Relaxed structures from a DFT study of OH adsorbed on Mo(110), with half a layer of O in threefold hollows (2×1)

They can include metastable forms and reference structures, such as a clean host or a free molecule. Learned potentials proposed many of the starting structures, and made any amorphous part.

A slab (HMo64O9), relaxed in r2SCAN+rVV10 with the first 32 atoms held:
74
Lattice="10.8912 0 0 -3.6304 10.2683 0 0 0 25" pbc="T T F"
Mo 0.908 1.284 5
Mo 3.63 1.284 5
Mo 6.353 1.284 5
Mo 9.076 1.284 5
Mo 0 3.851 5
Mo 2.723 3.851 5
Mo 5.446 3.851 5
Mo 8.168 3.851 5
Mo -0.908 6.418 5
Mo 1.815 6.418 5
Mo 4.538 6.418 5
Mo 7.261 6.418 5
Mo -1.815 8.985 5
Mo 0.908 8.985 5
Mo 3.63 8.985 5
Mo 6.353 8.985 5
Mo 0 0 7.223
Mo 2.723 0 7.223
Mo 5.446 0 7.223
Mo 8.168 0 7.223
Mo -0.908 2.567 7.223
Mo 1.815 2.567 7.223
Mo 4.538 2.567 7.223
Mo 7.261 2.567 7.223
Mo -1.815 5.134 7.223
Mo 0.908 5.134 7.223
Mo 3.63 5.134 7.223
Mo 6.353 5.134 7.223
Mo -2.723 7.701 7.223
Mo 0 7.701 7.223
Mo 2.723 7.701 7.223
Mo 5.446 7.701 7.223
Mo 3.611 1.298 9.423
Mo 9.065 1.302 9.438
Mo 2.708 3.863 9.422
Mo 8.145 3.863 9.436
Mo 1.796 6.431 9.424
Mo 0.886 9.005 9.434
Mo 6.332 8.999 9.423
Mo 0.906 1.291 9.483
Mo 6.345 1.292 9.485
Mo 5.433 3.848 9.465
Mo -0.005 3.858 9.48
Mo -0.925 6.431 9.505
Mo 4.532 6.424 9.476
Mo 7.25 6.433 9.453
Mo -1.822 9.003 9.481
Mo 3.622 8.996 9.478
Mo 10.794 0.027 11.636
Mo 5.33 0.094 11.637
Mo 4.443 2.672 11.618
Mo 9.878 2.697 11.638
Mo 3.536 5.232 11.617
Mo 2.592 7.781 11.63
Mo 1.845 2.529 11.693
Mo 7.265 2.554 11.695
Mo 0.936 5.108 11.68
Mo 6.337 5.128 11.703
Mo 9.015 5.147 11.664
Mo 0.007 7.663 11.694
Mo 5.401 7.713 11.666
Mo 7.999 7.822 11.677
Mo -0.892 10.229 11.695
Mo 4.55 10.262 11.695
O 1.278 0.905 12.801
O 6.741 0.924 12.811
O 0.438 3.474 12.816
O 5.857 3.474 12.838
O -0.44 6.029 12.83
O 4.921 6.09 12.812
O -1.378 8.623 12.837
O 3.99 8.645 12.807
O 7.799 6.107 13.084
H 8.032 6.083 14.023

A slab (HMo64O9), relaxed in rev-vdW-DF2 with the first 32 atoms held:
74
Lattice="10.9054 0 0 -3.6351 10.2817 0 0 0 25.0325" pbc="T T F"
Mo 0.909 1.286 5.006
Mo 3.635 1.286 5.006
Mo 6.361 1.286 5.006
Mo 9.088 1.286 5.006
Mo 0 3.856 5.006
Mo 2.727 3.856 5.006
Mo 5.453 3.856 5.006
Mo 8.179 3.856 5.006
Mo -0.909 6.426 5.006
Mo 1.817 6.426 5.006
Mo 4.544 6.426 5.006
Mo 7.27 6.426 5.006
Mo -1.817 8.997 5.006
Mo 0.909 8.997 5.006
Mo 3.635 8.997 5.006
Mo 6.361 8.997 5.006
Mo 0 0 7.232
Mo 2.727 0 7.232
Mo 5.453 0 7.232
Mo 8.179 0 7.232
Mo -0.909 2.57 7.232
Mo 1.817 2.57 7.232
Mo 4.544 2.57 7.232
Mo 7.27 2.57 7.232
Mo -1.817 5.141 7.232
Mo 0.909 5.141 7.232
Mo 3.635 5.141 7.232
Mo 6.361 5.141 7.232
Mo -2.727 7.711 7.232
Mo 0 7.711 7.232
Mo 2.727 7.711 7.232
Mo 5.453 7.711 7.232
Mo 3.609 1.299 9.446
Mo 9.071 1.298 9.433
Mo 8.157 3.871 9.435
Mo 1.796 6.441 9.434
Mo 7.247 6.447 9.445
Mo 0.895 9.017 9.449
Mo 6.34 9.013 9.434
Mo 0.895 1.283 9.476
Mo 6.353 1.294 9.493
Mo -0.006 3.861 9.489
Mo 2.715 3.872 9.465
Mo 5.434 3.87 9.515
Mo -0.918 6.438 9.491
Mo 4.536 6.444 9.493
Mo -1.827 9.005 9.497
Mo 3.631 9.004 9.496
Mo 10.805 0.112 11.633
Mo 9.896 2.674 11.632
Mo 8.951 5.229 11.646
Mo 5.344 0.132 11.655
Mo 7.293 2.549 11.691
Mo 1.794 2.572 11.718
Mo 4.484 2.591 11.677
Mo 6.358 5.11 11.703
Mo 0.855 5.157 11.678
Mo 3.464 5.263 11.695
Mo 0.003 7.711 11.706
Mo 2.622 7.749 11.65
Mo 5.458 7.678 11.704
Mo 8.059 7.812 11.651
Mo -0.912 10.276 11.706
Mo 4.566 10.25 11.702
O 6.803 0.912 12.84
O 0.38 3.53 12.837
O -0.546 6.088 12.832
O -1.426 8.642 12.834
O 4.012 8.622 12.825
O 1.32 0.913 12.861
O 5.926 3.471 12.855
O 4.982 6.069 12.861
O 3.258 3.541 13.1
H 3.478 3.509 14.054

A slab (HMo64O9), relaxed in vdW-DF2 with the first 32 atoms held:
74
Lattice="11.1831 0 0 -3.7277 10.5435 0 0 0 25.67" pbc="T T F"
Mo 0.932 1.318 5.134
Mo 3.727 1.318 5.134
Mo 6.523 1.318 5.134
Mo 9.319 1.318 5.134
Mo 0 3.954 5.134
Mo 2.796 3.954 5.134
Mo 5.592 3.954 5.134
Mo 8.387 3.954 5.134
Mo -0.932 6.59 5.134
Mo 1.864 6.59 5.134
Mo 4.66 6.59 5.134
Mo 7.456 6.59 5.134
Mo -1.864 9.226 5.134
Mo 0.932 9.226 5.134
Mo 3.727 9.226 5.134
Mo 6.523 9.226 5.134
Mo 0 0 7.417
Mo 2.796 0 7.417
Mo 5.592 0 7.417
Mo 8.387 0 7.417
Mo -0.932 2.636 7.417
Mo 1.864 2.636 7.417
Mo 4.66 2.636 7.417
Mo 7.456 2.636 7.417
Mo -1.864 5.272 7.417
Mo 0.932 5.272 7.417
Mo 3.727 5.272 7.417
Mo 6.523 5.272 7.417
Mo -2.796 7.907 7.417
Mo 0 7.907 7.417
Mo 2.796 7.907 7.417
Mo 5.592 7.907 7.417
Mo 0.922 1.316 9.721
Mo 3.701 1.332 9.684
Mo 6.517 1.328 9.736
Mo 9.302 1.333 9.672
Mo -0.003 3.959 9.729
Mo 2.787 3.971 9.711
Mo 8.366 3.97 9.675
Mo -0.937 6.602 9.733
Mo 1.841 6.604 9.672
Mo 4.654 6.609 9.739
Mo 7.432 6.614 9.686
Mo -1.869 9.234 9.741
Mo 0.923 9.246 9.696
Mo 3.728 9.233 9.74
Mo 6.502 9.243 9.673
Mo 5.575 3.967 9.761
Mo 11.064 0.11 11.93
Mo 10.133 2.738 11.927
Mo 9.163 5.359 11.943
Mo 8.25 8.01 11.949
Mo 5.463 0.155 11.954
Mo 1.85 2.619 12.013
Mo 4.587 2.635 11.976
Mo 7.501 2.602 11.992
Mo 6.542 5.226 12.006
Mo 0.891 5.277 11.976
Mo 3.525 5.416 12
Mo 0.023 7.894 12.008
Mo 2.683 7.924 11.955
Mo 5.623 7.863 12.01
Mo -0.92 10.523 12.01
Mo 4.701 10.497 12.005
O 6.984 0.921 13.14
O 6.079 3.547 13.147
O 0.384 3.605 13.128
O -0.563 6.229 13.128
O -1.464 8.847 13.132
O 4.103 8.828 13.12
O 1.345 0.919 13.158
O 5.121 6.217 13.16
O 3.359 3.639 13.44
H 3.613 3.621 14.381

A slab (HMo64O9), relaxed in RPBE with the first 32 atoms held:
74
Lattice="10.9969 0 0 -3.6656 10.3679 0 0 0 25.2425" pbc="T T F"
Mo 0.917 1.297 5.048
Mo 3.665 1.297 5.048
Mo 6.415 1.297 5.048
Mo 9.164 1.297 5.048
Mo 0 3.888 5.048
Mo 2.749 3.888 5.048
Mo 5.499 3.888 5.048
Mo 8.247 3.888 5.048
Mo -0.917 6.48 5.048
Mo 1.833 6.48 5.048
Mo 4.582 6.48 5.048
Mo 7.331 6.48 5.048
Mo -1.833 9.072 5.048
Mo 0.917 9.072 5.048
Mo 3.665 9.072 5.048
Mo 6.415 9.072 5.048
Mo 0 0 7.293
Mo 2.749 0 7.293
Mo 5.499 0 7.293
Mo 8.247 0 7.293
Mo -0.917 2.592 7.293
Mo 1.833 2.592 7.293
Mo 4.582 2.592 7.293
Mo 7.331 2.592 7.293
Mo -1.833 5.184 7.293
Mo 0.917 5.184 7.293
Mo 3.665 5.184 7.293
Mo 6.415 5.184 7.293
Mo -2.749 7.776 7.293
Mo 0 7.776 7.293
Mo 2.749 7.776 7.293
Mo 5.499 7.776 7.293
Mo 3.639 1.311 9.528
Mo 9.146 1.31 9.511
Mo 2.738 3.905 9.549
Mo 8.226 3.903 9.514
Mo 1.812 6.494 9.515
Mo 7.309 6.503 9.525
Mo 0.903 9.093 9.531
Mo 6.393 9.089 9.513
Mo 0.903 1.295 9.557
Mo 6.406 1.306 9.573
Mo -0.006 3.894 9.568
Mo 5.48 3.902 9.598
Mo -0.924 6.492 9.571
Mo 4.575 6.498 9.574
Mo -1.841 9.081 9.578
Mo 3.662 9.079 9.576
Mo 5.388 0.144 11.746
Mo 10.896 0.109 11.724
Mo 9.98 2.696 11.72
Mo 9.031 5.27 11.736
Mo 2.65 7.804 11.744
Mo 8.13 7.88 11.743
Mo 1.806 2.581 11.817
Mo 4.521 2.611 11.779
Mo 7.353 2.566 11.786
Mo 6.417 5.149 11.799
Mo 0.864 5.192 11.776
Mo 3.497 5.313 11.79
Mo 5.506 7.739 11.8
Mo 0.006 7.765 11.803
Mo 4.603 10.33 11.798
Mo -0.922 10.353 11.803
O 6.866 0.913 12.946
O 0.383 3.546 12.94
O -0.545 6.128 12.938
O -1.43 8.703 12.941
O 4.045 8.686 12.929
O 1.33 0.906 12.967
O 5.986 3.498 12.96
O 5.037 6.119 12.968
O 3.291 3.566 13.226
H 3.531 3.532 14.17
